Relaxed crystal structures

RbAl2F7 (P2/m), relaxed in PBE0:
{"group": "P2/m", "cell": {"a": 5.821, "b": 3.655, "c": 7.094, "beta": 99.79}, "sites": [["Rb", "1a", 0, 0, 0], ["Al", "2n", 0.305, 0.5, 0.6009], ["F", "1f", 0, 0.5, 0.5], ["F", "2m", 0.3023, 0, 0.5915], ["F", "2n", 0.2587, 0.5, 0.8339], ["F", "2n", 0.3748, 0.5, 0.3527]]}

Rb3SiF7 (P4/mbm), relaxed in PBE0:
{"group": "P4/mbm", "cell": {"a": 8.025, "c": 5.85}, "sites": [["Rb", "2a", 0, 0, 0], ["Rb", "4h", 0.1948, 0.6948, 0.5], ["Si", "2d", 0, 0.5, 0], ["F", "2b", 0, 0, 0.5], ["F", "4g", 0.149, 0.649, 0], ["F", "8k", 1.105, 0.395, 0.2063]]}

RbBiF6 (P42/mcm), relaxed in PBE0:
{"group": "P4_2/mcm", "cell": {"a": 5.596, "c": 10.326}, "sites": [["Rb", "2d", 0.5, 0.5, 0.25], ["Bi", "2a", 0, 0, 0], ["F", "4i", 0.2522, 0.2522, 0], ["F", "8o", 0.1791, 0.1791, 0.3649]]}

RbBiF6 (P42/m), relaxed in PBE0:
{"group": "P4_2/m", "cell": {"a": 5.598, "c": 10.327}, "sites": [["Rb", "2e", 0, 0, 0.25], ["Bi", "2b", 0.5, 0.5, 0], ["F", "4j", 0.2383, 0.2577, 0], ["F", "8k", 0.3129, 0.3291, 0.3649]]}

RbBiF6 (P43), relaxed in r2SCAN:
{"group": "P4_3", "cell": {"a": 5.438, "c": 19.978}, "sites": [["Rb", "4a", 0.4617, 0.5265, 0.123], ["Bi", "4a", 0.9222, 0.0454, 0.0035], ["F", "4a", 0.063, 0.3124, 0.061], ["F", "4a", 0.7589, 0.7892, 0.9474], ["F", "4a", 0.0343, 0.2312, 0.9223], ["F", "4a", 0.798, 0.875, 0.0856], ["F", "4a", 0.2315, 0.8468, 0.0069], ["F", "4a", 0.6103, 0.2471, 1.001]]}

YAlF6 (P4122), relaxed in PBE0:
{"group": "P4_122", "cell": {"a": 7.618, "c": 10.683}, "sites": [["Al", "4a", 0, 0.2161, 0], ["Y", "4b", 0.5, 0.2219, 0], ["F", "4c", 0.9425, 0.9425, 0.375], ["F", "4c", 0.5671, 0.5671, 0.375], ["F", "8d", 0.7772, 0.2122, 0.9454], ["F", "8d", 0.9503, 0.3918, 0.1092]]}

TlAlF6 (P4122), relaxed in PBE0:
{"group": "P4_122", "cell": {"a": 7.545, "c": 10.546}, "sites": [["Al", "4a", 0, 0.2201, 0], ["Tl", "4b", 0.5, 0.2265, 0], ["F", "4c", 0.9389, 0.9389, 0.375], ["F", "4c", 0.5583, 0.5583, 0.375], ["F", "8d", 0.7773, 0.2168, 0.9411], ["F", "8d", 0.9509, 0.4007, 0.1101]]}

BiAlF6 (P4122), relaxed in PBE0:
{"group": "P4_122", "cell": {"a": 7.796, "c": 10.909}, "sites": [["Al", "4a", 0, 0.2087, 0], ["Bi", "4b", 0.5, 0.2179, 0], ["F", "4c", 0.9438, 0.9438, 0.375], ["F", "4c", 0.564, 0.564, 0.375], ["F", "8d", 0.7824, 0.2052, 0.9447], ["F", "8d", 0.9511, 0.3818, 0.1054]]}

RbBrF4 (I4/mcm), relaxed in PBE0:
{"group": "I4/mcm", "cell": {"a": 6.496, "c": 11.589}, "sites": [["Rb", "4a", 0, 0, 0.25], ["Br", "4d", 0, 0.5, 0], ["F", "16l", 0.1458, 0.6458, 0.1156]]}

TlAlF6 (R-3), relaxed in PBE0:
{"group": "R-3", "cell": {"a": 5.26, "c": 13.697}, "sites": [["Al", "3a", 0, 0, 0], ["Tl", "3b", 0, 0, 0.5], ["F", "18f", 0.2576, 0.2995, 0.0761]]}

TlAlF6 (P-31c), relaxed in PBE0:
{"group": "P-31c", "cell": {"a": 5.045, "c": 9.305}, "sites": [["Tl", "2b", 0, 0, 0], ["Al", "2d", "2/3", "1/3", 0.25], ["F", "12i", 0.37, 0.0478, 0.1362]]}
